Relaxed structures: amorphous SiO2/HfO2 with an oxide layer of 75% Ge and 25% Sn

Each slab has the added oxide between SiO2 below and HfO2 above. Learned potentials melted, quenched and relaxed it. DFT then relaxed only its middle, for up to 12 steps.

A slab (Ge6Hf24O112Si24Sn2), relaxed in r2SCAN:
168
Lattice="10.5 0 0 0 10.5 0 0 0 29" pbc="T T F"
O 6.931 1.698 5.065
O 6.355 4.455 5.294
O 7.755 9.486 5.289
O 8.863 3.273 5.414
O 6.727 7.056 5.564
Si 7.271 3.165 5.709
O 9.401 7.14 5.652
Si 6.895 0.259 5.866
O 0.881 2.665 5.902
O 5.298 10.439 5.868
O 4.234 6.1 5.979
Si 8.002 7.991 5.95
Si 5.842 5.8 6.109
O 1.516 6.285 6.117
O 3.029 1.208 6.486
O 3.01 3.944 6.509
Si 10.006 3.238 6.551
Si 2.876 5.554 6.702
Si 10.464 6.344 6.658
Si 2.219 2.569 6.82
O 10.113 4.796 6.997
Si 4.367 0.51 7.072
O 7.133 3.147 7.321
O 7.339 0.576 7.425
O 8.03 8.326 7.535
O 6.109 5.636 7.697
O 9.803 2.257 7.869
O 5.075 1.674 7.974
O 4.183 9.731 8.034
O 10.271 7.116 8.082
Si 6.678 1.872 8.192
O 2.779 5.827 8.302
O 1.797 2.549 8.4
Si 8.895 7.682 8.74
O 5.447 7.847 9.012
Si 0.364 2.315 9.119
Si 6.204 6.438 9.068
O 7.797 6.596 9.404
Si 4.756 9.227 9.433
O 7.038 2.17 9.706
Si 3.484 5.434 9.754
O 5.121 5.515 9.879
O 9.175 8.737 9.932
O 0.483 0.977 10.028
O 10.469 3.545 10.1
O 5.89 10.14 10.145
O 3.492 9.231 10.453
O 3.278 4.077 10.709
O 2.891 6.608 10.709
Si 6.964 2.526 11.28
Si 0.586 0.744 11.649
O 5.729 3.506 11.625
Si 9.929 3.478 11.64
Si 9.023 8.9 11.556
O 8.358 3.177 11.663
Si 6.223 10.216 11.745
O 5.316 7.587 11.772
Si 4.247 3.976 12.044
Si 3.772 7.037 11.971
O 7.464 9.172 12.026
Si 3.297 9.661 12.022
O 9.96 10.143 12.014
O 2.06 0.199 12.117
O 6.81 1.163 12.106
O 9.526 7.528 12.232
O 0.287 2.226 12.304
O 10.065 4.932 12.325
O 7.52 5.848 12.338
O 4.77 10.165 12.518
O 4.356 5.576 12.63
O 2.982 8.209 12.765
Si 9.086 6.11 12.909
Ge 6.159 6.634 13.007
O 3.782 3.113 13.323
O 9.009 6.179 14.466
O 5.83 7.171 14.548
O 9.207 2.722 14.609
O 1.541 4.425 14.671
Ge 4.277 3.406 15.018
Ge 0.355 3.186 15.098
O 4.152 5.149 15.298
O 5.8 2.668 15.419
O 1.106 1.607 15.473
O 3.95 0.759 15.66
O 7.294 4.788 16.125
Sn 2.169 5.845 16.101
Hf 8.003 2.891 16.229
O 0.451 6.73 16.252
O 3.201 3.072 16.397
Sn 5.609 6.215 16.397
O 7.213 1.009 16.486
Ge 2.475 1.354 16.545
O 10.14 3.987 16.509
Hf 9.041 6.131 16.504
Ge 5.467 1.014 16.601
O 3.6 7.212 16.697
O 7.278 7.329 16.758
O 5.367 9.977 17.648
O 2.367 0.014 17.708
O 1.964 5.014 17.998
O 5.05 5.009 17.968
O 5.012 2.058 18.062
O 8.971 2.302 18.077
O 1.807 2.392 18.242
O 8.953 4.973 18.232
O 9.204 7.506 18.23
Hf 3.64 8.783 18.319
O 5.405 7.635 18.43
Hf 7.251 8.729 18.36
O 9.067 9.883 18.356
Hf 3.614 3.665 18.525
O 1.598 8.069 18.458
Hf 0.022 3.667 18.564
Ge 10.456 8.781 18.895
Hf 1.999 0.945 19.741
Hf 8.786 1.065 19.678
O 7.029 10.31 19.683
Hf 5.451 1.012 19.796
Hf 5.345 6.124 19.801
Hf 8.768 6.137 19.848
Hf 1.846 6.342 19.77
O 3.705 10.28 19.844
O 0.395 10.264 19.855
O 0.217 5.095 20.008
O 3.533 5.06 20.028
O 7.027 5.19 20.051
O 3.537 7.613 20.124
O 7.309 7.714 20.128
O 7.106 2.217 20.245
O 0.041 2.328 20.181
O 3.625 2.389 20.196
O 0.028 7.627 20.309
O 1.861 1.224 21.885
O 5.364 1.224 21.885
O 8.859 1.218 21.882
O 1.856 6.473 21.883
O 5.362 6.475 21.88
O 8.865 6.468 21.881
O 1.862 3.749 22.074
O 8.861 3.744 22.077
O 5.361 3.75 22.071
O 1.862 8.999 22.074
O 5.361 9.001 22.072
O 8.863 8.995 22.074
Hf 0.112 2.63 22.366
Hf 3.611 2.634 22.366
Hf 7.11 2.631 22.367
Hf 0.111 7.879 22.367
Hf 3.61 7.885 22.363
Hf 7.11 7.882 22.362
Hf 1.861 5.217 23.465
Hf 5.362 5.218 23.462
Hf 8.861 5.216 23.465
Hf 1.862 10.466 23.467
Hf 5.362 10.467 23.465
Hf 8.861 10.464 23.465
O 0.109 1.256 23.837
O 3.612 1.258 23.837
O 7.112 1.258 23.841
O 0.109 6.506 23.842
O 3.61 6.509 23.833
O 7.111 6.509 23.833
O 0.113 4.065 23.892
O 3.612 4.068 23.891
O 7.108 4.068 23.892
O 0.112 9.315 23.893
O 3.612 9.316 23.893
O 7.11 9.316 23.889

A slab (Ge6Hf24O112Si24Sn2), relaxed in r2SCAN:
168
Lattice="10.5 0 0 0 10.5 0 0 0 29" pbc="T T F"
O 0.493 5.216 5.053
O 2.573 7.153 5.241
O 10.473 7.84 5.496
O 10.097 2.412 5.657
Si 1.056 6.641 5.679
O 5.292 7.533 5.761
O 3.752 9.564 5.793
O 7.954 8.522 5.906
Si 0.107 3.94 6.045
O 7.368 5.939 6.121
Si 3.743 7.962 6.093
O 5.491 1.182 6.26
Si 6.806 7.455 6.376
Si 9.496 8.738 6.448
O 10.063 10.273 6.383
O 2.925 1.389 6.532
Si 4.159 0.345 6.685
O 1.523 3.655 6.749
O 8.011 1.134 6.793
Si 9.605 1.288 6.765
O 6.892 3.44 6.913
O 9.396 4.462 6.983
Si 7.82 4.749 7.146
Si 6.64 1.864 7.191
O 1.114 6.364 7.271
Si 2.595 2.684 7.423
O 3.906 3.559 7.742
O 3.295 7.754 7.658
O 6.683 7.696 7.988
O 9.544 8.254 8.009
O 5.128 5.672 8.21
O 4.412 10.347 8.222
O 10.08 1.79 8.259
Si 2.109 6.927 8.403
O 7.615 5.301 8.665
O 6.284 1.548 8.756
O 2.072 2.208 8.859
Si 4.027 4.717 8.863
Si 6.416 6.373 8.873
O 2.709 5.622 9.134
Si 5.519 0.282 9.42
O 1.119 7.774 9.466
Si 10.137 8.54 9.459
O 10.333 10.12 9.692
Si 9.921 1.189 9.787
O 6.519 9.575 9.907
O 4.501 4.201 10.285
Si 2.06 1.721 10.432
O 6.394 6.967 10.351
O 8.858 8.139 10.414
O 8.53 1.432 10.56
O 2.442 0.128 10.709
O 0.495 1.915 10.747
Si 7.251 8.335 10.687
O 4.935 0.936 10.793
O 2.877 2.645 11.488
Si 3.674 4.04 11.665
O 2.567 5.185 11.965
Si 8.084 1.606 12.133
O 7.364 3.098 12.236
O 7.064 8.348 12.29
Ge 2.632 9.961 12.33
O 6.917 0.505 12.377
Si 5.325 0.719 12.387
O 4.849 4.237 12.738
O 7.006 5.676 12.764
O 4.374 9.918 12.769
O 2.597 8.216 12.857
Si 6.449 4.186 12.983
O 10.259 6.467 13.087
O 9.274 1.387 13.166
O 1.637 0.427 13.324
Sn 1.58 5.928 13.427
Si 6.827 7.177 13.366
O 4.954 1.839 13.468
O 9.985 8.963 13.681
O 5.329 7.296 13.99
Si 9.647 7.504 14.238
Ge 3.797 8.085 14.242
Sn 10.433 0.259 14.33
O 8.033 7.273 14.461
O 6.506 3.867 14.612
O 2.736 6.748 14.894
O 1.369 4.625 14.954
O 6.558 0.676 15.178
O 3.136 1.563 15.517
Hf 5.186 2.095 15.477
O 0.2 1.947 15.554
O 10.415 7.073 15.602
O 3.821 9.177 15.557
O 9.001 10.31 15.958
Hf 1.744 3.033 16.125
O 3.829 3.822 16.136
Ge 7.063 4.564 16.148
O 1.136 10.095 16.137
Ge 7.306 10.397 16.505
Hf 1.422 6.264 16.562
Hf 3.092 0.053 16.765
O 5.929 5.801 16.763
O 8.59 4.495 16.867
O 6.408 3.119 16.973
O 4.997 0.865 17.225
O 6.822 8.871 17.158
Hf 10.256 0.663 17.289
Ge 4.436 4.974 17.263
O 1.149 4.47 17.567
O 3.275 6.228 17.601
O 1.743 1.459 17.753
O 7.585 0.903 17.986
O 1.278 7.676 18.028
O 9.889 2.383 18.358
Hf 8.027 3.056 18.423
O 4.644 4.028 18.762
O 4.643 8.197 18.781
Hf 6.684 7.964 18.901
O 0.009 10.118 18.964
O 8.691 7.689 19.058
O 3.643 0.394 19.207
Hf 5.702 0.769 19.227
Hf 2.995 7.482 19.373
Hf 0.317 4.208 19.512
O 8.921 4.419 19.531
Hf 10.478 8.071 19.561
Hf 1.763 0.723 19.654
O 6.649 2.43 19.949
O 6.466 6.01 19.969
O 1.031 6.129 20.023
O 6.633 9.639 19.991
Ge 5.039 5.009 20.124
O 1.512 2.642 20.165
O 1.87 9.159 20.166
O 3.671 5.979 20.43
O 0.165 0.771 21.741
O 5.415 0.774 21.745
O 0.166 4.273 21.737
O 5.415 4.278 21.747
O 0.163 7.772 21.738
O 5.414 7.774 21.748
O 2.695 0.771 21.944
O 7.944 0.77 21.931
O 2.696 4.269 21.941
O 7.945 4.271 21.932
O 2.695 7.772 21.943
O 7.941 7.768 21.939
Hf 1.582 2.52 22.226
Hf 6.83 2.52 22.222
Hf 1.582 6.02 22.223
Hf 6.827 6.018 22.23
Hf 1.581 9.52 22.226
Hf 6.83 9.521 22.225
Hf 4.169 0.77 23.332
Hf 9.415 0.768 23.323
Hf 4.167 4.27 23.334
Hf 9.418 4.268 23.322
Hf 4.167 7.771 23.334
Hf 9.418 7.767 23.324
O 0.213 2.523 23.697
O 5.465 2.524 23.699
O 8.271 2.518 23.746
O 0.213 6.018 23.694
O 5.464 6.021 23.709
O 0.214 9.517 23.697
O 5.466 9.523 23.703
O 8.273 9.521 23.747
O 3.022 2.521 23.758
O 3.021 6.021 23.753
O 8.272 6.016 23.752
O 3.023 9.521 23.757

A slab (Ge6Hf24O112Si24Sn2), relaxed in r2SCAN:
168
Lattice="10.5 0 0 0 10.5 0 0 0 29" pbc="T T F"
O 1.396 0.926 5.135
O 4.021 1.155 5.177
O 2.792 8.955 5.182
O 6.609 2.054 5.33
O 0.823 3.657 5.44
Si 2.76 0.124 5.595
O 9.337 1.757 5.582
O 4.261 6.503 5.632
O 4.731 3.863 5.705
Si 0.438 2.083 5.825
Si 5.057 2.26 5.863
O 1.676 6.366 6.029
Si 2.963 7.455 6.013
O 9.622 5.495 6.242
Si 7.914 2.068 6.335
Si 0.707 5.04 6.379
Si 5.08 5.308 6.43
O 6.716 5.609 6.443
O 8.079 3.522 7.04
Si 8.201 5.135 7.012
O 2.84 0.066 7.214
O 0.707 1.94 7.407
O 7.493 1.018 7.526
O 5.08 1.998 7.476
O 3.342 8.028 7.49
O 5.368 9.921 7.789
O 1.086 4.467 7.891
O 4.499 5.243 7.959
Si 3.788 9.513 7.983
Si 6.01 0.874 8.205
O 8.447 5.785 8.469
Si 0.792 3.009 8.61
O 0.207 6.679 9.364
O 2.021 2.512 9.527
O 9.961 2.876 9.495
Si 4.09 5.113 9.518
O 3.449 9.936 9.516
Si 9.111 6.643 9.642
O 6.078 1.085 9.812
O 2.547 5.547 9.757
O 8.657 8.185 9.912
O 9.684 0.157 10.109
O 4.181 3.669 10.267
O 5.059 6.13 10.295
Si 1.481 6.586 10.331
O 2.2 7.983 10.414
Si 9.674 1.713 10.589
Si 2.889 2.858 10.86
Si 3.251 9.108 10.88
Si 8.942 9.434 10.922
O 8.819 5.767 10.965
O 8.191 2.089 11.095
Si 6.923 1.067 11.205
O 4.753 8.562 11.225
O 7.524 10.061 11.42
Si 4.971 7.019 11.629
O 0.208 1.81 11.827
O 1.907 3.783 11.8
O 3.231 1.656 11.864
O 0.916 6.253 11.868
O 9.848 8.977 12.193
O 2.63 9.658 12.242
Ge 9.748 5.743 12.418
O 6.386 6.874 12.354
O 6.243 1.634 12.556
O 3.678 6.636 12.571
Si 0.743 3.094 12.695
O 10.021 4.11 12.846
Hf 2.552 0.678 13.494
O 6.621 4.519 13.541
Si 7 6.085 13.636
O 8.627 6.307 13.628
Ge 2.242 6.679 13.597
Si 10.413 8.985 13.751
Sn 7.218 2.713 13.938
O 0.761 7.588 13.924
O 1.226 2.383 14.064
O 0.813 10.278 14.135
O 2.108 5.086 14.234
O 4.303 10.232 14.53
O 9.098 8.785 14.69
O 3.603 2.077 14.853
O 8.888 3.033 14.903
O 6.224 6.819 14.858
O 3.109 7.47 15.014
O 6.219 1.768 15.289
Hf 5.063 8.335 15.26
Si 4.787 1.091 15.438
Hf 2.831 3.87 15.597
O 8.787 0.673 15.879
O 6.547 9.385 15.915
Hf 10.135 2.045 16.048
Ge 8.295 9.55 16.037
O 4.455 4.381 16.509
O 1.258 3.256 16.586
Ge 2.494 7.444 16.731
O 1.464 8.802 16.945
O 4.525 0.755 16.963
O 4.169 8.153 17.123
O 2.148 5.809 17.186
O 8.666 8.847 17.588
O 9.643 2.869 17.873
O 0.088 0.491 17.957
O 6.702 5.52 18.136
O 6.517 2.991 18.25
O 9.842 5.459 18.226
Hf 4.753 9.838 18.328
O 6.677 0.189 18.369
Sn 4.881 4.184 18.453
Hf 1.092 4.288 18.467
O 2.992 3.44 18.562
Hf 8.195 4.16 18.601
Ge 1.174 9.706 18.555
O 2.801 10.483 18.605
O 6.067 8.393 19.041
Ge 7.715 9.281 19.019
O 0.723 8.216 19.356
Hf 9.976 1.464 19.712
Hf 6.497 1.625 19.816
O 1.059 2.697 19.807
Hf 6.547 6.593 19.811
Hf 10.059 6.742 19.814
Hf 2.932 1.716 19.853
O 4.754 2.64 20.004
O 8.287 2.662 20.034
O 8.302 7.862 19.95
O 4.892 5.431 20.076
O 8.326 0.047 20.188
O 4.755 0.167 20.191
O 1.057 5.38 20.179
O 1.06 0.168 20.273
O 8.204 5.356 20.263
O 2.967 1.305 21.899
O 6.457 1.306 21.9
O 9.958 1.305 21.897
O 2.966 6.554 21.898
O 6.46 6.556 21.898
O 9.962 6.557 21.897
O 2.964 4.024 22.088
O 6.466 4.026 22.09
O 9.962 4.026 22.086
O 2.961 9.276 22.097
O 6.456 9.275 22.099
O 9.958 9.277 22.1
Hf 1.213 5.139 22.375
Hf 4.714 5.142 22.375
Hf 8.213 5.14 22.376
Hf 1.209 10.387 22.381
Hf 4.709 10.392 22.387
Hf 8.206 10.389 22.384
Hf 2.962 2.553 23.482
Hf 6.462 2.554 23.484
Hf 9.96 2.553 23.48
Hf 2.96 7.8 23.486
Hf 6.456 7.8 23.488
Hf 9.958 7.799 23.486
O 1.21 1.254 23.853
O 4.71 1.257 23.863
O 8.207 1.254 23.856
O 1.211 3.696 23.9
O 4.712 3.7 23.901
O 8.214 3.698 23.906
O 1.209 6.5 23.853
O 4.711 6.503 23.857
O 8.21 6.502 23.855
O 1.21 8.943 23.909
O 4.707 8.947 23.915
O 8.206 8.944 23.911

A slab (Ge6Hf24O112Si24Sn2), relaxed in r2SCAN:
168
Lattice="10.5 0 0 0 10.5 0 0 0 29" pbc="T T F"
O 1.267 0.123 5.185
O 0.49 7.967 5.29
O 6.557 0.323 5.38
O 2.345 2.781 5.357
O 9.202 10.196 5.426
O 3.813 0.568 5.497
O 9.549 5.747 5.678
Si 2.338 1.19 5.815
O 1.743 5.409 5.842
O 5.148 8.707 5.786
Si 0.176 9.542 5.757
O 7.135 4.186 6.003
Si 5.132 10.328 6.042
O 4.388 4.452 6.07
Si 0.481 6.482 6.075
O 7.004 6.656 6.099
Si 2.765 4.144 6.212
Si 7.849 10.387 6.31
Si 8.097 5.47 6.379
Si 6.256 7.944 6.717
Si 5.749 4.013 6.894
O 7.51 8.94 6.981
O 1.971 1.234 7.398
O 5.652 2.505 7.448
O 0.181 9.492 7.372
O 7.8 0.941 7.572
O 0.517 6.892 7.649
O 5.297 0.058 7.668
O 2.685 3.723 7.783
O 8.501 5.274 7.954
O 5.387 7.601 8.048
Si 6.307 1.23 8.219
O 5.978 4.854 8.284
Si 0.326 8.301 8.44
Si 2.272 2.344 8.528
Si 7.339 5.288 9.077
O 1.792 8.534 9.145
O 0.731 2.413 9.237
Si 6.039 7.883 9.569
O 9.726 8.119 9.57
O 3.3 1.843 9.679
O 7.206 6.775 9.674
O 9.029 0.511 9.814
O 6.347 1.646 9.758
O 6.854 9.304 9.835
Si 10.409 1.345 10.175
O 0.966 0.16 10.343
O 7.72 4.372 10.343
Si 1.822 9.322 10.548
Si 8.026 10.069 10.711
O 4.989 7.603 10.795
O 3.247 9.927 10.979
Si 3.379 1.053 11.116
Si 9.972 8.005 11.181
Si 6.278 1.651 11.382
O 10.041 2.032 11.597
O 0.998 8.39 11.589
O 9.719 6.515 11.69
O 8.855 9.061 11.683
O 7.316 0.511 11.829
O 4.799 1.258 11.815
Si 7.216 4.469 11.889
O 6.129 5.646 12.072
O 2.327 1.679 12.173
O 6.595 3.015 12.161
Si 5.257 6.997 12.303
O 8.393 4.742 12.955
Ge 10.281 1.545 13.243
O 3.663 3.853 13.193
Si 9.272 6.073 13.181
O 3.946 6.541 13.175
O 6.01 8.172 13.153
Ge 2.558 2.598 13.646
O 0.488 10.489 13.601
O 8.507 7.317 13.838
O 0.81 2.938 13.917
O 8.931 2.169 14.157
O 0.008 5.798 14.163
Ge 3.999 5.168 14.309
Ge 7.288 8.43 14.315
O 7.808 10.016 14.654
O 5.691 5.216 14.929
O 2.79 1.756 15.106
Hf 7.588 1.323 15.439
O 5.655 1.428 15.376
Sn 1.054 10.005 15.517
O 1.354 7.905 15.564
O 3.033 4.71 15.68
Ge 0.243 6.545 15.764
O 3.009 9.846 15.758
Hf 10.327 3.037 15.871
O 6.801 7.831 15.926
O 10.397 1.014 16.038
Ge 5.748 6.459 16.145
O 4.148 7.037 16.269
O 8.488 3.495 16.36
Hf 4.09 1.037 16.461
O 0.539 4.951 16.496
O 9.357 7.28 16.518
O 7.933 1.101 17.303
Hf 3.061 8.314 17.325
O 4.584 9.82 17.538
O 0.956 2.857 17.596
Hf 2.421 4.385 17.579
O 3.558 2.564 17.725
O 6.475 5.981 17.711
O 1.363 9.497 17.658
O 6.178 2.854 17.942
O 1.892 6.443 17.988
Hf 8.157 7.5 18.101
Hf 7.781 4.028 18.222
O 7.366 9.417 18.304
Si 8.025 0.377 18.705
O 9.01 5.703 18.738
O 3.958 4.718 19.041
O 4.245 7.88 19.081
O 9.55 0.397 19.2
O 8.974 2.967 19.247
O 9.704 8.083 19.191
Hf 4.916 2.78 19.362
Hf 0.41 6.307 19.407
Hf 5.441 9.674 19.375
Sn 0.317 2.478 19.468
Hf 0.565 9.607 19.461
O 4.458 0.853 19.648
Hf 5.291 6.179 19.551
O 1.238 4.361 19.762
O 6.981 0.762 19.891
O 6.519 4.452 19.939
O 6.758 7.637 19.904
O 1.479 0.936 19.956
O 1.56 7.908 20.038
O 0.29 2.621 21.583
O 5.536 2.627 21.588
O 0.282 6.125 21.587
O 5.534 6.121 21.573
O 0.283 9.615 21.589
O 5.537 9.616 21.582
O 2.814 2.619 21.782
O 8.063 2.623 21.777
O 2.808 6.12 21.775
O 8.061 6.123 21.786
O 2.811 9.619 21.776
O 8.062 9.624 21.79
Hf 1.699 0.869 22.068
Hf 6.95 0.873 22.072
Hf 1.698 4.37 22.066
Hf 6.947 4.373 22.067
Hf 1.693 7.87 22.07
Hf 6.949 7.872 22.067
Hf 4.282 2.62 23.171
Hf 9.534 2.623 23.166
Hf 4.284 6.12 23.158
Hf 9.532 6.122 23.174
Hf 4.282 9.617 23.164
Hf 9.534 9.621 23.176
O 0.327 0.872 23.539
O 5.576 0.87 23.54
O 0.327 4.373 23.539
O 5.576 4.377 23.539
O 0.326 7.872 23.548
O 5.575 7.867 23.535
O 3.136 0.868 23.595
O 8.387 0.879 23.6
O 3.136 4.372 23.592
O 8.385 4.371 23.596
O 3.135 7.87 23.591
O 8.384 7.873 23.601

A slab (Ge6Hf24O112Si24Sn2), relaxed in r2SCAN:
168
Lattice="10.5 0 0 0 10.5 0 0 0 30" pbc="T T F"
O 7.506 3.908 5.49
O 5.923 6.235 5.68
O 10.264 2.8 5.768
Si 8.931 3.667 6.276
O 4.933 3.802 6.323
Si 6.281 4.722 6.251
O 3.517 6.931 6.309
O 5.306 8.948 6.322
O 1.143 0.468 6.398
O 2.437 2.69 6.404
Si 5.055 7.336 6.546
O 4.754 1.205 6.616
O 9.44 5.187 6.586
Si 0.943 2.064 6.683
O 1.452 8.335 6.804
Si 3.985 2.627 6.953
O 1.377 5.684 7.129
Si 2.263 7.018 7.312
Si 4.836 10.209 7.28
Si 1.723 9.815 7.383
O 8.547 2.899 7.659
O 6.855 5.044 7.741
O 3.308 9.922 7.708
Si 10.419 5.594 7.807
O 5.298 7.05 8.133
O 0.447 2.175 8.253
O 3.798 2.827 8.557
O 10.167 6.987 8.584
O 5.816 10.239 8.586
Si 6.586 6.3 8.725
Si 9.658 3 8.838
O 7.691 7.498 8.79
O 1.031 9.946 8.804
O 2.628 7.058 8.893
O 10.247 4.505 8.99
Si 9.059 7.525 9.656
Si 3.703 2.49 10.126
O 6.372 5.622 10.142
Si 5.648 0.02 10.172
O 8.928 2.68 10.229
O 9.581 8.957 10.174
Si 0.644 9.409 10.284
O 4.405 1.061 10.399
Si 2.519 6.944 10.497
O 2.142 2.699 10.655
O 7.007 0.619 10.813
O 1.461 8.114 10.848
O 2.041 5.453 10.926
O 8.718 6.596 10.958
O 5.386 9.147 10.988
O 4.192 3.751 11.099
O 0.906 0.055 11.393
Si 7.31 5.902 11.424
O 3.871 7.149 11.368
Si 2.609 4.055 11.51
Si 8.743 3.237 11.745
O 7.678 4.445 12.012
Si 5.113 7.936 12.03
O 10.185 3.788 12.199
O 6.394 6.95 12.261
Si 7.333 0.701 12.408
O 8.294 1.978 12.649
Si 1.408 0.204 12.929
O 8.022 9.813 12.929
O 3.003 0.391 13.104
O 2.238 3.888 13.088
O 5.947 0.993 13.184
Ge 0.672 3.218 13.499
O 4.826 8.545 13.52
O 0.676 1.494 13.591
O 0.884 9.381 13.736
Sn 4.623 10.407 14.059
O 7.707 7.084 14.678
Sn 8.119 8.976 14.674
O 10.481 3.822 14.944
Si 0.781 9.171 15.338
O 6.678 10.038 15.501
O 1.482 7.769 15.748
O 9.728 9.158 15.776
O 5.49 5.447 15.921
O 4.423 0.51 15.978
O 8.126 4.716 15.961
Ge 7.116 6.142 16.028
O 1.556 10.391 16.034
Si 9.693 4.363 16.241
O 2.709 5.227 16.558
O 10.354 5.792 16.656
Ge 6.048 0.491 16.841
Ge 1.455 6.409 16.834
O 6.709 2.114 17.046
Ge 4.287 5.829 17.11
Hf 2.684 0.872 17.317
O 6.812 7.348 17.256
O 9.864 3.251 17.388
O 3.777 7.48 17.367
O 3.517 2.615 17.522
O 6.221 10.204 18.389
O 1.381 6.878 18.583
O 3.728 10.301 18.602
O 1.298 1.446 18.69
Ge 7.041 2.779 18.667
O 4.662 5.118 18.746
O 7.698 4.38 18.775
O 8.74 6.913 18.948
Hf 7.064 8.252 18.989
Hf 3.168 8.282 19.088
O 1.398 9.366 19.079
O 8.749 9.476 19.069
Hf 10.451 2.891 19.241
O 1.677 4.049 19.215
O 8.401 1.911 19.389
Hf 3.648 3.262 19.372
Hf 10.281 8.133 19.454
O 5.588 2.232 19.586
O 5.111 8.058 19.649
Hf 4.949 0.25 20.279
Hf 8.355 5.507 20.42
Hf 1.611 0.37 20.495
O 3.298 1.627 20.536
Hf 1.545 5.591 20.536
Hf 8.706 0.318 20.578
Hf 5.108 6.09 20.645
O 3.1 6.891 20.565
O 6.965 7.005 20.67
O 10.424 1.522 20.782
O 10.126 4.288 20.787
O 10.448 6.808 20.866
O 6.798 9.983 20.916
O 3.415 4.472 21.039
O 10.309 9.533 21.04
O 3.304 9.604 20.993
O 6.62 4.559 21.057
O 1.527 5.557 22.638
O 5.025 5.561 22.638
O 8.531 5.557 22.642
O 1.528 0.309 22.654
O 5.029 0.313 22.654
O 8.529 0.308 22.656
O 1.528 3.027 22.839
O 5.03 3.032 22.841
O 8.532 3.027 22.837
O 1.527 8.282 22.846
O 5.029 8.286 22.849
O 8.527 8.282 22.845
Hf 3.278 4.143 23.12
Hf 6.782 4.144 23.118
Hf 10.28 4.144 23.12
Hf 3.278 9.396 23.136
Hf 6.779 9.398 23.139
Hf 10.278 9.396 23.137
Hf 1.529 1.559 24.237
Hf 5.03 1.562 24.236
Hf 8.531 1.562 24.236
Hf 1.527 6.803 24.227
Hf 5.028 6.804 24.227
Hf 8.528 6.805 24.229
O 3.28 0.262 24.612
O 6.78 0.264 24.613
O 10.282 0.262 24.613
O 3.277 5.507 24.596
O 6.777 5.509 24.591
O 10.281 5.508 24.597
O 3.278 2.705 24.653
O 6.782 2.706 24.651
O 10.279 2.706 24.655
O 3.276 7.948 24.657
O 6.779 7.95 24.66
O 10.276 7.949 24.659
